Relaxed surfaces of Sc2BeSi3 (P6/mmm)

Miller indices refer to the conventional cell with roughly a = 7.7 Å, c = 3.7 Å. A slab's termination, or an adsorbate's site, needn't be the most stable one. Unless it was free, the lattice is the bulk crystal's, which may come from another functional.

A (20-21) slab (10 Be, 20 Sc and 30 Si atoms), relaxed in r2SCAN+rVV10:
60
Lattice="7.6546 0 0 3.8273 9.9146 0 0 0 25.6956" pbc="T T F"
Si 7.655 0.221 7.355
Si 5.792 5.04 7.379
Si 9.517 5.04 7.379
Be 3.827 0.267 7.649
Sc 1.913 2.148 8.005
Sc 5.741 2.148 8.005
Sc 7.655 7.025 8.019
Sc 3.827 7.051 8.009
Si 5.808 9.167 8.011
Si 9.501 9.167 8.011
Si 3.827 4.212 8.244
Be 7.655 4.304 8.253
Be 3.827 2.844 9.94
Si 7.655 2.903 9.887
Si 5.796 7.819 9.97
Si 9.514 7.819 9.97
Sc 5.75 4.964 10.358
Sc 9.559 4.964 10.358
Sc 3.827 9.904 10.353
Sc 7.655 9.885 10.424
Si 1.981 2.118 10.763
Si 5.674 2.118 10.763
Si 3.827 6.989 10.823
Be 7.655 7.091 10.781
Be 3.827 5.593 12.443
Si 7.655 5.661 12.367
Si 1.975 0.606 12.486
Si 5.679 0.606 12.486
Sc 3.827 2.741 12.848
Sc 7.655 2.741 12.848
Sc 5.741 7.698 12.848
Sc 9.568 7.698 12.848
Si 1.975 4.876 13.21
Si 5.679 4.876 13.21
Si 3.827 9.736 13.329
Be 7.655 9.804 13.253
Si 1.981 3.365 14.932
Si 5.674 3.365 14.932
Be 3.827 8.306 14.914
Si 7.655 8.408 14.872
Sc 1.905 0.518 15.338
Sc 5.75 0.518 15.338
Sc 3.827 5.511 15.272
Sc 7.655 5.493 15.342
Si 5.686 7.578 15.725
Si 9.623 7.578 15.725
Be 3.827 2.638 15.756
Si 7.655 2.579 15.808
Be 7.655 1.179 17.443
Si 3.827 1.271 17.452
Sc 1.913 3.334 17.691
Sc 5.741 3.334 17.691
Si 5.674 6.23 17.684
Si 9.635 6.23 17.684
Sc 7.655 8.346 17.687
Sc 3.827 8.372 17.676
Be 3.827 5.215 18.047
Si 1.863 0.443 18.316
Si 5.792 0.443 18.316
Si 7.655 5.262 18.341

A (11-21) slab (8 Be, 16 Sc and 24 Si atoms), relaxed in r2SCAN+rVV10 with the first 24 atoms held:
48
Lattice="8.496 0 0 -1.8489 8.2924 0 0 0 24.2392" pbc="T T F"
Si 5.912 0.433 10.105
Be 4.248 1.766 10.105
Sc 6.772 3.149 10.105
Be 0.8 4.531 10.105
Si -0.864 5.864 10.105
Sc 1.599 7.295 10.105
Sc 0 0 11.433
Si 2.584 1.396 11.386
Si 0.8 2.826 11.386
Sc 3.324 4.146 11.433
Si 5.847 5.466 11.479
Si 4.063 6.897 11.479
Sc 5.048 0.998 12.76
Si 7.511 2.428 12.76
Be 5.847 3.762 12.76
Sc -0.125 5.144 12.76
Be 2.399 6.526 12.76
Si 0.735 7.859 12.76
Si 4.184 3.391 14.041
Si 2.399 4.821 14.041
Si 7.511 0.6 14.134
Sc 1.599 1.995 14.088
Sc 4.923 6.141 14.088
Si -1.049 7.462 14.134
Si 6.007 3.948 7.321
Si 2.547 6.722 7.321
Sc 5.12 1.07 7.561
Be 7.679 2.651 7.591
Sc -0.07 5.23 7.561
Be 0.916 8.072 7.591
Si 7.623 0.755 8.538
Si -0.922 7.605 8.538
Si 4.213 3.408 8.672
Si 2.409 4.853 8.672
Sc 1.667 2.08 8.813
Sc 4.994 6.23 8.776
Sc 6.68 3.077 15.396
Sc 1.549 7.19 15.396
Be 5.858 0.208 15.452
Be -1.072 5.762 15.452
Si 4.248 1.657 15.625
Si 0.693 4.507 15.625
Sc 3.275 4.085 16.589
Sc 6.54 8.159 16.607
Si 5.761 5.348 16.773
Si 3.966 6.786 16.773
Si 2.384 1.139 16.877
Si 0.593 2.575 16.877

A (21-31) slab (10 Be, 20 Sc and 30 Si atoms), relaxed in r2SCAN+rVV10 with the first 22 atoms held:
60
Lattice="8.496 0 0 -0.2495 10.6247 0 0 0 25.261" pbc="T T F"
Si 2.399 5.32 10.843
Si 2.335 10.537 10.916
Si 4.184 3.935 11.201
Be 3.999 9.246 11.249
Sc 1.599 2.595 11.594
Sc 1.475 7.908 11.594
Be 7.447 6.57 11.94
Si 7.511 1.256 11.988
Si 0.615 5.278 12.273
Si 0.55 10.495 12.346
Sc 6.647 3.893 12.63
Sc 6.522 9.206 12.63
Si 3.999 7.916 12.915
Si 4.184 2.508 12.988
Be 5.847 1.217 13.321
Si 5.783 6.531 13.273
Sc 3.199 5.191 13.667
Sc 3.074 10.503 13.667
Be 0.55 9.165 14.012
Si 0.615 3.851 14.06
Si 2.214 7.874 14.345
Si 2.399 2.466 14.418
Sc 6.602 2.647 7.686
Si 4.142 6.718 7.829
Si 5.999 0.052 8.024
Be 4.328 1.38 7.952
Si 5.901 5.266 8.093
Sc 3.199 9.202 8.547
Si 0.718 2.725 8.571
Sc 3.381 3.935 8.585
Si 0.717 8.003 8.726
Si 2.469 1.218 8.943
Be 2.378 6.625 9.126
Sc 8.189 10.584 9.533
Sc 8.335 5.29 9.558
Si 5.638 9.226 9.813
Be 5.856 4 9.891
Si 7.553 2.7 10.227
Si 7.452 7.843 10.186
Sc 5.043 1.269 10.594
Sc 4.936 6.576 10.564
Sc 8.23 6.577 14.583
Sc 8.384 1.192 14.69
Si 5.56 10.521 14.984
Si 5.773 5.186 15.145
Si 7.371 9.117 15.325
Sc 5.01 2.505 15.73
Be 7.598 4.104 15.702
Sc 4.791 7.848 15.687
Be 2.47 1.148 16.144
Si 2.239 6.534 16.336
Si 4.007 5.057 16.612
Sc 1.559 3.758 16.659
Sc 1.295 9.183 16.654
Si 3.922 10.454 16.654
Si 7.453 2.479 17.149
Be 0.155 6.11 17.064
Si 7.231 7.802 17.232
Si 0.762 1.093 17.487
Sc 6.584 10.493 17.552

A (30-31) slab (12 Be, 24 Sc and 36 Si atoms), relaxed in r2SCAN+rVV10 with the first 30 atoms held:
72
Lattice="7.6546 0 0 3.8273 12.8935 0 0 0 26.338" pbc="T T F"
Be 3.827 5.879 11.241
Si 7.655 5.919 11.174
Sc 5.741 8.028 11.241
Sc 9.568 8.028 11.241
Be 7.655 10.176 11.241
Si 3.827 10.137 11.307
Si 1.981 0.993 12.221
Si 5.674 0.993 12.221
Sc 3.827 3.162 12.188
Sc 7.655 3.162 12.188
Si 1.981 5.331 12.155
Si 5.674 5.331 12.155
Be 3.827 0.445 13.136
Be 3.827 9.04 13.136
Si 7.655 9.08 13.069
Sc 5.741 11.189 13.136
Sc 9.568 11.189 13.136
Si 7.655 0.405 13.202
Si 1.981 4.155 14.117
Si 5.674 4.155 14.117
Sc 3.827 6.323 14.083
Sc 7.655 6.323 14.083
Si 5.674 8.492 14.05
Si 9.635 8.492 14.05
Sc 1.914 1.458 15.031
Sc 5.741 1.458 15.031
Be 3.827 3.606 15.031
Be 3.827 12.202 15.031
Si 7.655 12.242 14.965
Si 7.655 3.567 15.097
Be 7.655 12.178 7.765
Si 5.792 7.544 8.312
Si 9.517 7.544 8.312
Si 5.644 11.821 8.263
Si 9.665 11.821 8.263
Sc 3.827 9.607 8.548
Sc 7.655 9.572 8.545
Si 7.655 2.764 9.141
Si 3.827 6.875 9.309
Be 7.655 6.958 9.287
Be 3.827 2.877 9.433
Sc 1.915 4.807 9.458
Sc 5.739 4.807 9.458
Si 1.97 2.065 10.115
Si 5.685 2.065 10.115
Si 5.818 10.711 10.282
Si 9.491 10.711 10.282
Sc 3.827 12.849 10.277
Sc 7.655 12.826 10.341
Sc 3.827 9.51 15.942
Si 5.731 7.32 16
Si 9.579 7.32 16
Sc 7.655 9.492 15.994
Si 5.684 11.632 15.97
Si 9.625 11.632 15.97
Sc 2.003 4.667 16.914
Sc 5.651 4.667 16.914
Be 3.827 6.798 16.861
Be 7.655 2.5 16.977
Si 3.827 2.563 16.96
Si 7.655 6.659 17.198
Sc 3.827 12.785 17.73
Sc 7.655 12.769 17.734
Si 1.863 1.92 17.969
Si 5.791 1.92 17.969
Si 5.702 10.682 18.138
Si 9.607 10.682 18.138
Sc 5.572 7.872 18.66
Sc 9.737 7.872 18.66
Be 3.827 9.875 18.71
Si 3.827 5.759 18.764
Si 7.655 9.756 18.962
